Relaxed structures: P-4m2 InGaP2(100) [zincblende (110)] on R-3m LaCuO2(01-12)

5 cells of InGaP2(100) on 5 of LaCuO2(01-12), with [011] along [20-2-1]; the film is strained by +3.4% and −1.4% in the plane and −0.9% along its normal. The learned potential PET-MAD placed the film on the substrate, for up to three pairs of terminations. DFT then relaxed up to 6 Å on each side of the interface, with the rest of the substrate held and the rest of the film rigid, and the same atoms of each slab alone.

The interface (30 Cu, 30 Ga, 30 In, 30 La, 60 O and 60 P atoms), relaxed in r2SCAN+rVV10:
240
Lattice="3.8319 6.0539 0 -15.3276 6.0539 0 0 0 53.76" pbc="T T F"
O -11.492 4.649 6.683
O -7.66 4.649 6.683
O -3.828 4.649 6.683
O 0.004 4.649 6.683
O -11.492 10.703 6.683
La -13.408 5.849 7.167
La -9.576 5.849 7.167
La -5.744 5.849 7.167
La -1.912 5.849 7.167
La 1.919 5.849 7.167
Cu -3.825 2.964 7.258
Cu 0.007 2.964 7.258
Cu -11.489 9.018 7.258
Cu -7.657 9.018 7.258
Cu -3.825 9.018 7.258
O 0.005 1.242 7.762
O -11.491 7.296 7.762
O -7.659 7.296 7.762
O -3.827 7.296 7.762
O 0.005 7.296 7.762
O -13.407 5.856 9.516
O -9.575 5.856 9.516
O -5.743 5.856 9.516
O -1.911 5.856 9.516
O 1.921 5.856 9.516
La 0 1.182 10.16
Cu -9.576 4.185 10.186
Cu -5.744 4.185 10.186
Cu -1.912 4.185 10.186
Cu 1.92 4.185 10.186
La -11.495 7.236 10.16
La -7.663 7.236 10.16
La -3.831 7.236 10.16
La 0 7.236 10.16
Cu -9.576 10.239 10.186
O -5.747 2.508 10.831
O -1.915 2.508 10.831
O -13.411 8.562 10.831
O -9.579 8.562 10.831
O -5.747 8.562 10.831
O 0 1.064 12.594
O -11.496 7.118 12.594
O -7.664 7.118 12.594
O -3.832 7.118 12.594
O 0 7.118 12.594
La -5.748 2.416 13.252
La -1.916 2.416 13.252
Cu -11.496 5.443 13.252
Cu -7.664 5.443 13.252
Cu -3.832 5.443 13.252
Cu 0 5.443 13.252
La -13.412 8.47 13.252
La -9.58 8.47 13.252
La -5.748 8.47 13.252
Cu -11.496 11.497 13.252
O -7.664 3.768 13.909
O -3.832 3.768 13.909
O 0 3.768 13.909
O -11.496 9.822 13.909
O -7.664 9.822 13.909
O -5.748 2.276 15.683
O -1.916 2.276 15.683
O -13.412 8.33 15.683
O -9.58 8.33 15.683
O -5.748 8.33 15.683
La -7.664 3.628 16.341
La -3.832 3.628 16.341
La 0 3.628 16.341
Cu -13.412 6.655 16.341
Cu -9.58 6.655 16.341
Cu -5.748 6.655 16.341
Cu -1.916 6.655 16.341
Cu 1.916 6.656 16.341
La -11.496 9.682 16.341
La -7.664 9.682 16.341
O -9.58 4.981 16.998
O -5.748 4.981 16.998
O -1.916 4.981 16.998
O 1.916 4.981 16.998
O -9.58 11.034 16.998
O -7.624 3.546 18.752
O 0.011 3.511 18.788
O -3.85 3.561 18.769
O -7.677 9.45 18.776
O -11.528 9.57 18.755
Cu -11.518 7.873 19.294
Cu 0.035 1.829 19.423
Cu -3.866 1.876 19.353
La -9.607 4.758 19.445
La -5.742 4.949 19.426
La -1.912 4.872 19.423
La 1.929 4.884 19.446
Cu -3.774 7.943 19.374
La -9.592 10.876 19.43
Cu -7.713 7.798 19.497
O -11.491 6.194 19.907
O -0.018 6.247 19.971
O 0.05 0.146 20.073
O -3.803 6.304 20.052
O -7.713 6.112 20.168
O -5.593 4.939 21.839
O -9.82 4.609 21.899
O 1.879 4.83 21.929
O -1.938 5.137 21.906
O -9.536 11.028 21.887
O -1.829 1.566 21.96
Cu -1.893 3.334 22.08
Cu -9.424 9.246 22.13
O -9.418 7.477 22.186
La -11.456 6.384 22.273
La 0.094 6.407 22.331
La -3.794 6.471 22.42
La -0.014 0.227 22.503
Cu 1.878 3.171 22.597
Cu -5.446 3.323 22.568
La -7.817 5.921 22.558
Cu -6.102 9.026 22.682
O -6.058 7.275 23.298
O -13.383 7.556 23.327
O -1.506 7.818 23.439
P -1.951 1.705 25.086
P -4.691 9.239 25.134
P -11.781 10.255 25.096
In -4.298 2.752 25.16
P -3.598 5.226 25.176
P -10.357 6.582 25.188
In -12.556 7.862 25.311
In -5.5 6.871 25.406
In -6.927 10.221 25.584
In 1.473 5.389 25.725
Ga -0.864 2.217 27.135
P -0.402 4.58 27.138
Ga -2.431 5.86 27.126
P -7.153 5.976 27.128
P -14.127 7.085 27.125
P -8.736 9.456 27.131
Ga -10.716 10.781 27.13
Ga -7.572 3.603 27.21
Ga -9.227 7.111 27.19
P -1.869 8.198 27.16
In -4.25 2.883 29.111
In 1.106 5.313 29.133
In -12.687 7.774 29.117
P -5.032 9.053 29.137
P -11.949 10.222 29.118
In -7.296 10.182 29.146
P -2.013 1.713 29.157
P -3.553 5.338 29.16
P -10.45 6.588 29.157
In -5.747 6.596 29.151
Ga -0.78 2.296 31.109
Ga -7.677 3.507 31.109
P -0.312 4.654 31.11
P -7.209 5.865 31.11
Ga -2.312 5.929 31.109
P -14.107 7.076 31.11
Ga -9.21 7.14 31.109
P -1.845 8.287 31.11
P -8.742 9.498 31.11
Ga -10.743 10.772 31.109
P -2.001 1.728 33.083
In -4.232 2.909 33.085
In 1.132 5.331 33.085
P -3.534 5.36 33.083
In -5.765 6.542 33.085
P -10.431 6.571 33.083
In -12.663 7.753 33.085
P -5.066 8.992 33.083
P -11.964 10.203 33.083
In -7.298 10.174 33.085
Ga -0.78 2.296 35.058
Ga -7.677 3.507 35.058
P -0.312 4.654 35.059
P -7.209 5.865 35.059
Ga -2.312 5.929 35.058
P -14.107 7.076 35.059
Ga -9.21 7.14 35.058
P -1.845 8.287 35.059
P -8.742 9.498 35.059
Ga -10.743 10.772 35.058
P -2.001 1.728 37.032
In -4.232 2.909 37.034
In 1.132 5.331 37.034
P -3.534 5.36 37.032
In -5.765 6.542 37.034
P -10.431 6.571 37.032
In -12.663 7.753 37.034
P -5.066 8.992 37.032
P -11.964 10.203 37.032
In -7.298 10.174 37.034
Ga -0.78 2.296 39.007
Ga -7.677 3.507 39.007
P -0.312 4.654 39.008
P -7.209 5.865 39.008
Ga -2.312 5.929 39.007
P -14.107 7.076 39.008
Ga -9.21 7.14 39.007
P -1.845 8.287 39.008
P -8.742 9.498 39.008
Ga -10.743 10.772 39.007
P -2.001 1.728 40.981
In -4.232 2.909 40.982
In 1.132 5.331 40.982
P -3.534 5.36 40.981
In -5.765 6.542 40.982
P -10.431 6.571 40.981
In -12.663 7.753 40.982
P -5.066 8.992 40.981
P -11.964 10.203 40.981
In -7.298 10.174 40.982
Ga -0.761 2.3 42.92
Ga -7.659 3.511 42.92
Ga -2.294 5.932 42.92
Ga -9.191 7.143 42.92
Ga -10.724 10.775 42.92
P -5.647 2.239 42.985
P -0.283 4.661 42.985
P -7.18 5.872 42.985
P -14.078 7.082 42.985
P -8.713 9.504 42.985
P -2.019 1.726 44.878
P -3.552 5.358 44.878
P -10.45 6.569 44.878
P -5.085 8.991 44.878
P -11.982 10.201 44.878
In -4.244 2.908 45.048
In 1.121 5.33 45.048
In -5.777 6.54 45.048
In -12.674 7.751 45.048
In -7.309 10.173 45.048
Ga -0.446 2.447 46.447
Ga -7.343 3.658 46.447
Ga -1.978 6.079 46.447
Ga -8.876 7.29 46.447
Ga -10.408 10.922 46.447
P -5.595 2.264 47.138
P -0.23 4.685 47.138
P -7.128 5.896 47.138
P -14.025 7.107 47.138
P -8.66 9.528 47.138

The strained slab of P-4m2 InGaP2(100) [zincblende (110)] alone (30 Ga, 30 In and 60 P atoms), relaxed in r2SCAN+rVV10:
120
Lattice="3.8319 6.0539 0 -15.3276 6.0539 0 0 0 35.84" pbc="T T F"
P -1.843 1.825 6.877
P -3.375 5.457 6.878
P -10.273 6.668 6.877
P -4.908 9.09 6.877
P -11.805 10.301 6.877
In -3.884 3.099 7.443
In -10.781 4.309 7.443
In 1.481 5.52 7.443
In -5.417 6.731 7.443
In -12.314 7.942 7.443
Ga -0.793 2.31 8.943
Ga -7.69 3.521 8.943
Ga -2.326 5.942 8.943
Ga -9.223 7.153 8.943
Ga -10.756 10.785 8.942
P -5.679 2.248 8.968
P -0.315 4.67 8.968
P -7.212 5.88 8.968
P -14.109 7.091 8.968
P -8.745 9.512 8.968
P -1.993 1.769 10.962
In -4.241 2.942 10.981
P -3.526 5.401 10.963
In 1.124 5.364 10.981
P -10.423 6.612 10.962
In -5.774 6.575 10.981
In -12.671 7.786 10.981
P -5.058 9.033 10.962
P -11.955 10.244 10.962
In -7.306 10.207 10.981
P -5.687 2.255 12.943
Ga -0.791 2.318 12.941
Ga -7.688 3.529 12.941
P -0.323 4.676 12.943
P -7.22 5.887 12.943
Ga -2.323 5.951 12.941
P -14.117 7.098 12.943
Ga -9.221 7.161 12.941
P -8.753 9.519 12.943
Ga -10.753 10.794 12.941
P -2.012 1.75 14.915
In -4.243 2.931 14.917
P -3.545 5.382 14.915
In 1.121 5.353 14.917
P -10.442 6.593 14.915
In -5.776 6.564 14.917
In -12.674 7.774 14.917
P -5.077 9.014 14.915
P -11.975 10.225 14.915
In -7.309 10.196 14.917
P -5.687 2.255 16.891
Ga -0.791 2.318 16.89
Ga -7.688 3.529 16.89
P -0.323 4.676 16.891
P -7.22 5.887 16.891
Ga -2.323 5.951 16.89
P -14.117 7.098 16.891
Ga -9.221 7.161 16.89
P -8.753 9.519 16.891
Ga -10.753 10.794 16.89
P -2.012 1.75 18.864
In -4.243 2.931 18.866
P -3.545 5.382 18.864
In 1.121 5.353 18.866
P -10.442 6.593 18.864
In -5.776 6.564 18.866
In -12.674 7.774 18.866
P -5.077 9.014 18.864
P -11.975 10.225 18.864
In -7.309 10.196 18.866
P -5.687 2.255 20.84
Ga -0.791 2.318 20.839
Ga -7.688 3.529 20.839
P -0.323 4.676 20.84
P -7.22 5.887 20.84
Ga -2.323 5.951 20.839
P -14.117 7.098 20.84
Ga -9.221 7.161 20.839
P -8.753 9.519 20.84
Ga -10.753 10.794 20.839
P -2.012 1.75 22.813
In -4.243 2.931 22.815
P -3.545 5.382 22.813
In 1.121 5.353 22.815
P -10.442 6.593 22.813
In -5.776 6.564 22.815
In -12.674 7.774 22.815
P -5.077 9.014 22.813
P -11.975 10.225 22.813
In -7.309 10.196 22.815
P -5.658 2.261 24.817
Ga -0.772 2.322 24.753
Ga -7.669 3.533 24.753
P -0.294 4.683 24.817
P -7.191 5.893 24.817
Ga -2.305 5.954 24.753
P -14.088 7.104 24.817
Ga -9.202 7.165 24.753
P -8.724 9.526 24.817
Ga -10.735 10.797 24.753
P -2.03 1.748 26.711
P -3.563 5.38 26.711
P -10.46 6.591 26.711
P -5.096 9.013 26.711
P -11.993 10.223 26.711
In -4.255 2.93 26.88
In 1.11 5.352 26.88
In -5.788 6.562 26.88
In -12.685 7.773 26.88
In -7.32 10.195 26.88
Ga -0.456 2.469 28.279
Ga -7.354 3.679 28.279
Ga -1.989 6.101 28.279
Ga -8.887 7.312 28.279
Ga -10.419 10.944 28.279
P -5.606 2.285 28.971
P -0.241 4.707 28.971
P -7.139 5.918 28.971
P -14.036 7.129 28.971
P -8.671 9.55 28.971

The interface (30 Cu, 30 Ga, 30 In, 30 La, 60 O and 60 P atoms), relaxed in r2SCAN+rVV10:
240
Lattice="3.8319 6.0539 0 -15.3276 6.0539 0 0 0 53.76" pbc="T T F"
O -11.492 4.649 6.7
O -7.66 4.649 6.7
O -3.828 4.649 6.7
O 0.004 4.649 6.7
O -11.492 10.703 6.7
La -13.408 5.849 7.184
La -9.576 5.849 7.184
La -5.744 5.849 7.184
La -1.912 5.849 7.184
La 1.919 5.849 7.184
Cu -3.825 2.964 7.275
Cu 0.007 2.964 7.275
Cu -11.489 9.018 7.275
Cu -7.657 9.018 7.275
Cu -3.825 9.018 7.275
O 0.005 1.242 7.779
O -11.491 7.296 7.779
O -7.659 7.296 7.779
O -3.827 7.296 7.779
O 0.005 7.296 7.779
O -13.407 5.856 9.534
O -9.575 5.856 9.534
O -5.743 5.856 9.534
O -1.911 5.856 9.534
O 1.921 5.856 9.534
La 0 1.182 10.178
Cu -9.576 4.185 10.203
Cu -5.744 4.185 10.203
Cu -1.912 4.185 10.203
Cu 1.92 4.185 10.203
La -11.495 7.236 10.178
La -7.663 7.236 10.178
La -3.831 7.236 10.178
La 0 7.236 10.178
Cu -9.576 10.239 10.203
O -5.747 2.508 10.848
O -1.915 2.508 10.848
O -13.411 8.562 10.848
O -9.579 8.562 10.848
O -5.747 8.562 10.848
O 0 1.064 12.612
O -11.496 7.118 12.612
O -7.664 7.118 12.612
O -3.832 7.118 12.612
O 0 7.118 12.612
La -5.748 2.416 13.269
La -1.916 2.416 13.269
Cu -11.496 5.443 13.269
Cu -7.664 5.443 13.269
Cu -3.832 5.443 13.269
Cu 0 5.443 13.269
La -13.412 8.47 13.269
La -9.58 8.47 13.269
La -5.748 8.47 13.269
Cu -11.496 11.497 13.269
O -7.664 3.768 13.927
O -3.832 3.768 13.927
O 0 3.768 13.927
O -11.496 9.822 13.927
O -7.664 9.822 13.927
O -5.748 2.276 15.701
O -1.916 2.276 15.701
O -13.412 8.33 15.701
O -9.58 8.33 15.701
O -5.748 8.33 15.701
La -7.664 3.628 16.358
La -3.832 3.628 16.358
La 0 3.628 16.358
Cu -13.412 6.655 16.358
Cu -9.58 6.655 16.358
Cu -5.748 6.655 16.358
Cu -1.916 6.655 16.358
Cu 1.916 6.656 16.358
La -11.496 9.682 16.358
La -7.664 9.682 16.358
O -9.58 4.981 17.016
O -5.748 4.981 17.016
O -1.916 4.981 17.016
O 1.916 4.981 17.016
O -9.58 11.034 17.016
O -0.01 3.433 18.811
O -7.628 3.501 18.786
O -3.836 3.531 18.786
O -7.69 9.524 18.783
O -11.49 9.585 18.766
Cu -11.475 7.896 19.306
Cu -3.826 1.84 19.357
La -9.585 4.805 19.424
La -1.911 4.861 19.44
Cu -7.699 7.857 19.44
Cu -3.788 7.89 19.433
La -9.584 10.931 19.444
Cu -0.03 1.766 19.5
La 1.906 4.778 19.485
La -5.733 4.886 19.476
O -11.477 6.238 19.94
O 0.024 6.214 19.981
O -7.704 6.174 20.091
O -3.788 6.227 20.106
O -0.022 0.081 20.17
O -5.673 4.727 21.91
O -9.705 4.921 21.868
O -1.865 5.044 21.928
O -9.492 11.051 21.884
O 1.77 4.654 21.984
O -1.754 1.482 22.133
Cu -1.796 3.25 22.126
Cu -5.871 9.2 22.12
O -5.804 7.432 22.213
La 0.092 6.374 22.349
La -11.435 6.469 22.307
Cu -9.416 9.327 22.364
La -7.697 6.171 22.45
La -3.843 6.314 22.495
La 3.751 6.048 22.582
Cu -5.591 3.157 22.748
O -9.449 7.61 22.768
Cu 1.746 3.041 22.857
O -13.58 7.351 23.596
O -1.649 7.651 23.697
P -4.145 4.538 25.106
P -5.56 8.211 25.149
P -12.328 9.641 25.131
P -10.962 5.759 25.216
P 1.306 6.963 25.201
Ga -4.611 2.141 25.311
Ga -12.855 7.312 25.367
Ga -7.359 9.576 25.777
Ga 1.147 4.759 25.859
Ga -5.786 5.984 25.878
In -2.731 5.242 27.146
In -1.155 1.6 27.226
In -9.623 6.479 27.23
P -14.187 6.613 27.247
In -4.214 8.86 27.243
In -11.057 10.231 27.237
P -0.497 4.052 27.343
P -2 7.677 27.282
P -7.402 5.274 27.38
P -8.91 8.908 27.37
Ga -4.6 2.224 29.247
P -4.1 4.582 29.223
P 1.249 7.017 29.245
P -12.517 9.479 29.227
Ga 0.779 4.663 29.295
P -11.02 5.812 29.255
Ga -6.1 5.863 29.311
Ga -13.015 7.121 29.257
P -5.642 8.223 29.262
Ga -7.64 9.506 29.306
In -1.149 1.648 31.238
P -0.45 4.099 31.236
P -7.348 5.309 31.236
In -2.682 5.28 31.238
P -14.245 6.52 31.236
In -9.579 6.491 31.238
P -1.983 7.731 31.236
P -8.881 8.942 31.236
In -4.215 8.913 31.238
In -11.112 10.124 31.238
Ga -4.594 2.246 33.211
P -4.126 4.604 33.212
Ga 0.771 4.667 33.211
P -11.023 5.814 33.212
Ga -6.127 5.878 33.211
P 1.239 7.025 33.212
Ga -13.024 7.089 33.211
P -5.659 8.236 33.212
P -12.556 9.447 33.212
Ga -7.659 9.51 33.211
In -1.149 1.648 35.187
P -0.45 4.099 35.185
P -7.348 5.309 35.185
In -2.682 5.28 35.187
P -14.245 6.52 35.185
In -9.579 6.491 35.187
P -1.983 7.731 35.185
P -8.881 8.942 35.185
In -4.215 8.913 35.187
In -11.112 10.124 35.187
Ga -4.594 2.246 37.16
P -4.126 4.604 37.161
Ga 0.771 4.667 37.16
P -11.023 5.814 37.161
Ga -6.127 5.878 37.16
P 1.239 7.025 37.161
Ga -13.024 7.089 37.16
P -5.659 8.236 37.161
P -12.556 9.447 37.161
Ga -7.659 9.51 37.16
In -1.149 1.648 39.136
P -0.45 4.099 39.134
P -7.348 5.309 39.134
In -2.682 5.28 39.136
P -14.245 6.52 39.134
In -9.579 6.491 39.136
P -1.983 7.731 39.134
P -8.881 8.942 39.134
In -4.215 8.913 39.136
In -11.112 10.124 39.136
Ga -4.594 2.246 41.109
P -4.126 4.604 41.11
Ga 0.771 4.667 41.109
P -11.023 5.814 41.11
Ga -6.127 5.878 41.109
P 1.239 7.025 41.11
Ga -13.024 7.089 41.109
P -5.659 8.236 41.11
P -12.556 9.447 41.11
Ga -7.659 9.51 41.109
In -1.145 1.667 43.059
P -0.43 4.125 43.09
P -7.327 5.336 43.09
In -2.678 5.299 43.059
P -14.225 6.547 43.09
In -9.575 6.51 43.059
P -1.963 7.758 43.09
In -4.21 8.932 43.059
P -8.86 8.968 43.09
In -11.108 10.143 43.059
Ga -4.587 2.255 45.106
P -4.114 4.616 45.081
Ga 0.778 4.676 45.106
P -11.012 5.827 45.081
Ga -6.119 5.887 45.106
P 1.25 7.037 45.081
Ga -13.017 7.098 45.106
P -5.647 8.248 45.081
P -12.544 9.459 45.081
Ga -7.652 9.52 45.106
In -0.791 1.838 46.603
In -7.688 3.049 46.603
In -2.324 5.47 46.603
In -9.221 6.681 46.603
In -10.754 10.313 46.603
P -0.289 4.194 47.181
P -7.187 5.404 47.181
P -14.084 6.615 47.181
P -1.822 7.826 47.181
P -8.719 9.037 47.181

The strained slab of P-4m2 InGaP2(100) [zincblende (110)] alone (30 Ga, 30 In and 60 P atoms), relaxed in r2SCAN+rVV10:
120
Lattice="3.8319 6.0539 0 -15.3276 6.0539 0 0 0 35.84" pbc="T T F"
P -2.508 1.01 6.864
P -4.038 4.642 6.862
P -10.938 5.852 6.864
P -5.572 8.273 6.863
P -12.471 9.485 6.864
Ga -4.245 2.409 7.572
Ga 1.12 4.83 7.571
Ga -5.776 6.039 7.572
Ga -12.674 7.251 7.572
Ga -7.309 9.672 7.572
In -1.163 1.655 8.954
In -2.696 5.287 8.954
In -9.594 6.498 8.954
In -4.229 8.919 8.954
In -11.126 10.13 8.954
P -0.471 4.104 9.128
P -7.368 5.314 9.128
P -14.266 6.525 9.129
P -2.003 7.735 9.128
P -8.901 8.946 9.129
P -4.098 4.626 11.017
P -10.997 5.837 11.017
P 1.266 7.048 11.017
P -5.631 8.258 11.017
P -12.529 9.47 11.017
Ga -4.58 2.266 11.084
Ga 0.785 4.688 11.084
Ga -6.112 5.897 11.084
Ga -13.01 7.109 11.084
Ga -7.644 9.53 11.084
In -1.151 1.669 13.025
P -0.452 4.12 13.023
P -7.35 5.331 13.023
In -2.684 5.302 13.025
P -14.247 6.542 13.023
In -9.581 6.513 13.025
P -1.985 7.752 13.023
In -4.217 8.934 13.025
P -8.883 8.963 13.023
In -11.114 10.145 13.025
Ga -4.596 2.267 14.998
P -4.128 4.625 14.999
Ga 0.769 4.689 14.998
P -11.025 5.836 14.999
Ga -6.129 5.899 14.998
P 1.237 7.047 14.999
Ga -13.026 7.11 14.998
P -5.661 8.258 14.999
P -12.558 9.468 14.999
Ga -7.661 9.532 14.998
In -1.151 1.669 16.974
P -0.452 4.12 16.972
P -7.35 5.331 16.972
In -2.684 5.302 16.974
P -14.247 6.542 16.972
In -9.581 6.513 16.974
P -1.985 7.752 16.972
In -4.217 8.934 16.974
P -8.883 8.963 16.972
In -11.114 10.145 16.974
Ga -4.596 2.267 18.947
P -4.128 4.625 18.948
Ga 0.769 4.689 18.947
P -11.025 5.836 18.948
Ga -6.129 5.899 18.947
P 1.237 7.047 18.948
Ga -13.026 7.11 18.947
P -5.661 8.258 18.948
P -12.558 9.468 18.948
Ga -7.661 9.532 18.947
In -1.151 1.669 20.923
P -0.452 4.12 20.921
P -7.35 5.331 20.921
In -2.684 5.302 20.923
P -14.247 6.542 20.921
In -9.581 6.513 20.923
P -1.985 7.752 20.921
In -4.217 8.934 20.923
P -8.883 8.963 20.921
In -11.114 10.145 20.923
Ga -4.596 2.267 22.896
P -4.128 4.625 22.897
Ga 0.769 4.689 22.896
P -11.025 5.836 22.897
Ga -6.129 5.899 22.896
P 1.237 7.047 22.897
Ga -13.026 7.11 22.896
P -5.661 8.258 22.897
P -12.558 9.468 22.897
Ga -7.661 9.532 22.896
In -1.147 1.689 24.846
In -2.68 5.321 24.846
In -9.577 6.532 24.846
In -4.212 8.953 24.846
In -11.11 10.164 24.846
P -0.432 4.147 24.877
P -7.329 5.358 24.877
P -14.227 6.568 24.877
P -1.965 7.779 24.877
P -8.862 8.99 24.877
Ga -4.589 2.276 26.893
P -4.116 4.637 26.868
Ga 0.776 4.698 26.893
P -11.014 5.848 26.868
Ga -6.121 5.909 26.893
Ga -13.019 7.119 26.893
P 1.248 7.059 26.868
P -5.649 8.27 26.868
P -12.546 9.48 26.868
Ga -7.654 9.541 26.893
In -0.793 1.859 28.39
In -7.69 3.07 28.39
In -2.326 5.492 28.39
In -9.223 6.703 28.39
In -10.756 10.335 28.39
P -0.291 4.215 28.968
P -7.189 5.426 28.968
P -14.086 6.637 28.968
P -1.824 7.848 28.968
P -8.721 9.058 28.968
